Relaxed structures: Ca4MgAu

In Ca4MgAu, one Mg atom in 4 was replaced by Li, Cu or In. All runs used one cell of 24 atoms, in which the atoms and the lattice relaxed.

Ca4MgAu (F-43m), relaxed in r2SCAN+D3(BJ)-ATM+SOC:
{"group": "F-43m", "cell": {"a": 14.519}, "sites": [["Au", "16e", 0.1099, 0.1099, 0.8901], ["Ca", "16e", 0.0968, 0.0968, 0.0968], ["Ca", "24f", 0, 0, 0.3086], ["Ca", "24g", 0.0556, 0.25, 0.75], ["Mg", "16e", 0.1727, 0.1727, 0.3273]]}

Li substituting for Mg in Ca4MgAu (F-43m), 1 in 4, relaxed in r2SCAN:
{"group": "R3m", "cell": {"a": 10.373, "c": 25.291}, "sites": [["Au", "3a", 0, 0, 0.1101], ["Au", "9b", 0.0405, 0.5202, 0.6299], ["Ca", "3a", 0, 0, 0.9031], ["Ca", "9b", 0.0767, 0.5383, 0.9812], ["Ca", "9b", 0.0774, 0.5387, 0.23], ["Ca", "9b", 0.2036, 0.4072, 0.8517], ["Ca", "9b", 0.205, 0.4101, 0.6991], ["Ca", "9b", 0.2063, 0.4126, 0.103], ["Li", "3a", 0, 0, 0.675], ["Mg", "9b", 0.2063, 0.1032, 0.7756]]}

Li substituting for Mg in Ca4MgAu (F-43m), 1 in 4, relaxed in PBEsol:
{"group": "R3m", "cell": {"a": 10.248, "c": 24.944}, "sites": [["Au", "3a", 0, 0, 0.11], ["Au", "9b", 0.0405, 0.5203, 0.6302], ["Ca", "3a", 0, 0, 0.9032], ["Ca", "9b", 0.076, 0.538, 0.9812], ["Ca", "9b", 0.0763, 0.5382, 0.2304], ["Ca", "9b", 0.2035, 0.4069, 0.8517], ["Ca", "9b", 0.2046, 0.4093, 0.6992], ["Ca", "9b", 0.2055, 0.411, 0.1026], ["Li", "3a", 0, 0, 0.6742], ["Mg", "9b", 0.2081, 0.1041, 0.7756]]}

Li substituting for Mg in Ca4MgAu (F-43m), 1 in 4, relaxed in r2SCAN+D3(BJ)-ATM+SOC:
{"group": "R3m", "cell": {"a": 10.294, "c": 25.053}, "sites": [["Au", "3a", 0, 0, 0.1102], ["Au", "9b", 0.0401, 0.5201, 0.6301], ["Ca", "3a", 0, 0, 0.9034], ["Ca", "9b", 0.0762, 0.5381, 0.2304], ["Ca", "9b", 0.0764, 0.5382, 0.9812], ["Ca", "9b", 0.2036, 0.4072, 0.8517], ["Ca", "9b", 0.2051, 0.4103, 0.6991], ["Ca", "9b", 0.2055, 0.4109, 0.1025], ["Li", "3a", 0, 0, 0.6748], ["Mg", "9b", 0.206, 0.103, 0.7754]]}

Li substituting for Mg in Ca4MgAu (F-43m), 1 in 4, relaxed in HSE06:
{"group": "R3m", "cell": {"a": 10.451, "c": 25.501}, "sites": [["Au", "3a", 0, 0, 0.1101], ["Au", "9b", 0.0403, 0.5201, 0.6299], ["Ca", "3a", 0, 0, 0.9029], ["Ca", "9b", 0.0763, 0.5381, 0.9813], ["Ca", "9b", 0.0779, 0.539, 0.23], ["Ca", "9b", 0.2034, 0.4068, 0.8516], ["Ca", "9b", 0.2046, 0.4092, 0.6992], ["Ca", "9b", 0.2065, 0.4129, 0.103], ["Li", "3a", 0, 0, 0.6751], ["Mg", "9b", 0.2066, 0.1033, 0.7756]]}

Cu substituting for Mg in Ca4MgAu (F-43m), 1 in 4, relaxed in r2SCAN:
{"group": "R3m", "cell": {"a": 10.3, "c": 24.932}, "sites": [["Au", "3a", 0, 0, 0.1099], ["Au", "9b", 0.0401, 0.52, 0.631], ["Ca", "3a", 0, 0, 0.9024], ["Ca", "9b", 0.0694, 0.5347, 0.9819], ["Ca", "9b", 0.0846, 0.5423, 0.2326], ["Ca", "9b", 0.202, 0.4039, 0.6995], ["Ca", "9b", 0.2028, 0.4055, 0.8519], ["Ca", "9b", 0.2064, 0.4129, 0.1034], ["Cu", "3a", 0, 0, 0.673], ["Mg", "9b", 0.2013, 0.1007, 0.7711]]}

Cu substituting for Mg in Ca4MgAu (F-43m), 1 in 4, relaxed in PBEsol:
{"group": "R3m", "cell": {"a": 10.178, "c": 24.592}, "sites": [["Au", "3a", 0, 0, 0.1097], ["Au", "9b", 0.04, 0.52, 0.6315], ["Ca", "3a", 0, 0, 0.9027], ["Ca", "9b", 0.0684, 0.5342, 0.9818], ["Ca", "9b", 0.0843, 0.5421, 0.2328], ["Ca", "9b", 0.2014, 0.4027, 0.6996], ["Ca", "9b", 0.2028, 0.4055, 0.852], ["Ca", "9b", 0.2058, 0.4115, 0.1029], ["Cu", "3a", 0, 0, 0.6712], ["Mg", "9b", 0.2033, 0.1016, 0.7715]]}

Cu substituting for Mg in Ca4MgAu (F-43m), 1 in 4, relaxed in r2SCAN+D3(BJ)-ATM+SOC:
{"group": "R3m", "cell": {"a": 10.222, "c": 24.704}, "sites": [["Au", "3a", 0, 0, 0.11], ["Au", "9b", 0.0395, 0.5198, 0.6312], ["Ca", "3a", 0, 0, 0.9029], ["Ca", "9b", 0.0689, 0.5345, 0.9818], ["Ca", "9b", 0.0835, 0.5418, 0.2328], ["Ca", "9b", 0.2021, 0.4043, 0.6995], ["Ca", "9b", 0.2027, 0.4055, 0.852], ["Ca", "9b", 0.2057, 0.4115, 0.1029], ["Cu", "3a", 0, 0, 0.6727], ["Mg", "9b", 0.2012, 0.1006, 0.7712]]}

Cu substituting for Mg in Ca4MgAu (F-43m), 1 in 4, relaxed in HSE06:
{"group": "R3m", "cell": {"a": 10.386, "c": 25.22}, "sites": [["Au", "3a", 0, 0, 0.1099], ["Au", "9b", 0.0402, 0.5201, 0.6307], ["Ca", "3a", 0, 0, 0.9023], ["Ca", "9b", 0.0706, 0.5353, 0.982], ["Ca", "9b", 0.0833, 0.5417, 0.2321], ["Ca", "9b", 0.202, 0.4039, 0.6996], ["Ca", "9b", 0.2029, 0.4057, 0.8518], ["Ca", "9b", 0.2065, 0.4131, 0.1035], ["Cu", "3a", 0, 0, 0.6733], ["Mg", "9b", 0.2026, 0.1013, 0.7719]]}

In substituting for Mg in Ca4MgAu (F-43m), 1 in 4, relaxed in r2SCAN:
{"group": "R3m", "cell": {"a": 10.305, "c": 25.153}, "sites": [["Au", "3a", 0, 0, 0.1091], ["Au", "9b", 0.0404, 0.5202, 0.6306], ["Ca", "3a", 0, 0, 0.9029], ["Ca", "9b", 0.0687, 0.5344, 0.9819], ["Ca", "9b", 0.0835, 0.5417, 0.2311], ["Ca", "9b", 0.2011, 0.4023, 0.6989], ["Ca", "9b", 0.2036, 0.4072, 0.8523], ["Ca", "9b", 0.2063, 0.4126, 0.104], ["In", "3a", 0, 0, 0.6703], ["Mg", "9b", 0.2029, 0.1015, 0.7738]]}

In substituting for Mg in Ca4MgAu (F-43m), 1 in 4, relaxed in PBEsol:
{"group": "R3m", "cell": {"a": 10.178, "c": 24.861}, "sites": [["Au", "3a", 0, 0, 0.1089], ["Au", "9b", 0.0404, 0.5202, 0.6309], ["Ca", "3a", 0, 0, 0.903], ["Ca", "9b", 0.0679, 0.5339, 0.9818], ["Ca", "9b", 0.0827, 0.5413, 0.2313], ["Ca", "9b", 0.2007, 0.4014, 0.6989], ["Ca", "9b", 0.2037, 0.4074, 0.8523], ["Ca", "9b", 0.2056, 0.4111, 0.1034], ["In", "3a", 0, 0, 0.6699], ["Mg", "9b", 0.2049, 0.1025, 0.7742]]}

In substituting for Mg in Ca4MgAu (F-43m), 1 in 4, relaxed in r2SCAN+D3(BJ)-ATM+SOC:
{"group": "R3m", "cell": {"a": 10.223, "c": 24.944}, "sites": [["Au", "3a", 0, 0, 0.1092], ["Au", "9b", 0.0399, 0.5199, 0.6308], ["Ca", "3a", 0, 0, 0.9033], ["Ca", "9b", 0.0684, 0.5342, 0.9818], ["Ca", "9b", 0.0824, 0.5412, 0.2313], ["Ca", "9b", 0.2012, 0.4024, 0.6988], ["Ca", "9b", 0.2037, 0.4075, 0.8524], ["Ca", "9b", 0.2055, 0.411, 0.1035], ["In", "3a", 0, 0, 0.6701], ["Mg", "9b", 0.2028, 0.1014, 0.7739]]}

In substituting for Mg in Ca4MgAu (F-43m), 1 in 4, relaxed in HSE06:
{"group": "R3m", "cell": {"a": 10.382, "c": 25.355}, "sites": [["Au", "3a", 0, 0, 0.891], ["Au", "9b", 0.1869, 0.3739, 0.7031], ["Ca", "3a", 0, 0, 0.0974], ["Ca", "9b", 0.0685, 0.5343, 0.6344], ["Ca", "9b", 0.0737, 0.5368, 0.4812], ["Ca", "9b", 0.08, 0.54, 0.2291], ["Ca", "9b", 0.2008, 0.4016, 0.3514], ["Ca", "9b", 0.2085, 0.417, 0.1023], ["In", "3a", 0, 0, 0.329], ["Mg", "9b", 0.1017, 0.2035, 0.2261]]}
